Relaxed structures: W(110) on LiGaO2(100) (β-NaFeO2 structure)

The metal film is strained to fit the substrate, and the learned potential PET-MAD placed it. DFT then relaxed the substrate's upper half and the film's two nearest planes, with the rest of the film rigid.

The substrate's slab alone (16 Ga, 16 Li and 32 O atoms), relaxed in r2SCAN+rVV10:
64
Lattice="0 4.9863 0 -12.6627 0 0 0 0 28.8667" pbc="T T F"
O -8.732 0.642 5.5
O -2.401 0.642 5.5
Li -11.949 2.515 5.519
Li -8.672 2.503 5.521
Li -5.618 2.515 5.519
Li -2.34 2.503 5.521
O -11.889 0.669 5.578
O -5.557 0.669 5.578
Ga -10.302 0.051 6.17
Ga -3.971 0.051 6.17
O -7.142 3.185 6.207
O -0.811 3.185 6.207
O -10.323 3.185 6.326
O -3.992 3.185 6.326
Ga -7.151 4.982 6.258
Ga -0.82 4.982 6.258
Li -7.119 2.545 7.984
Li -0.788 2.545 7.984
O -7.202 0.578 8.069
O -0.87 0.578 8.069
O -10.231 0.679 8.064
O -3.9 0.679 8.064
Ga -10.301 2.577 8.057
Ga -3.97 2.577 8.057
O -8.775 3.165 8.901
O -2.443 3.165 8.901
Ga -8.699 0.029 8.968
Ga -2.368 0.029 8.968
Li -11.876 0.05 8.96
Li -5.544 0.05 8.96
O -11.798 3.073 9.004
O -5.466 3.073 9.004
O -8.693 0.573 10.733
O -2.362 0.573 10.733
O -11.948 0.689 10.805
O -5.616 0.689 10.805
Li -8.748 2.549 10.79
Li -2.416 2.549 10.79
Ga -11.867 2.551 10.773
Ga -5.535 2.551 10.773
O -7.088 3.177 11.549
O -0.756 3.177 11.549
Li -10.355 0.042 11.617
Ga -7.133 0.031 11.582
Li -4.023 0.042 11.617
Ga -0.802 0.031 11.582
O -10.376 3.065 11.724
O -4.044 3.065 11.724
O -7.254 0.595 13.367
O -0.922 0.595 13.367
O -10.329 0.683 13.566
O -3.997 0.683 13.566
Li -7.145 2.536 13.55
Li -0.814 2.536 13.55
Ga -10.49 2.56 13.556
Ga -4.158 2.56 13.556
Ga -8.788 4.877 13.963
Ga -2.456 4.877 13.963
O -8.848 3.138 14.248
O -2.517 3.138 14.248
O -11.953 3.127 14.342
O -5.622 3.127 14.342
Li -11.978 4.934 14.289
Li -5.646 4.934 14.289

The strained film alone (36 W atoms), relaxed in r2SCAN+rVV10:
36
Lattice="0 4.9863 0 -12.6627 0 0 0 0 28.8667" pbc="T T F"
W -2.907 0.531 16.656
W -0.093 1.085 16.656
W -9.942 1.639 16.656
W -7.128 2.193 16.656
W -4.314 2.747 16.656
W -1.5 3.301 16.656
W -11.349 3.855 16.656
W -8.535 4.409 16.656
W -5.721 4.963 16.656
W -10.645 0.256 18.814
W -7.831 0.81 18.814
W -5.017 1.364 18.814
W -2.203 1.918 18.814
W -12.052 2.472 18.814
W -9.238 3.026 18.814
W -6.424 3.58 18.814
W -3.61 4.134 18.814
W -0.796 4.688 18.814
W -2.906 0.532 21.061
W -0.092 1.086 21.061
W -9.941 1.64 21.061
W -7.127 2.194 21.061
W -4.313 2.748 21.061
W -1.499 3.302 21.061
W -11.348 3.856 21.061
W -8.534 4.41 21.061
W -5.72 4.964 21.061
W -10.644 0.255 23.297
W -7.83 0.809 23.297
W -5.017 1.363 23.297
W -2.203 1.917 23.297
W -12.051 2.471 23.297
W -9.237 3.025 23.297
W -6.424 3.579 23.297
W -3.61 4.133 23.297
W -0.796 4.687 23.297
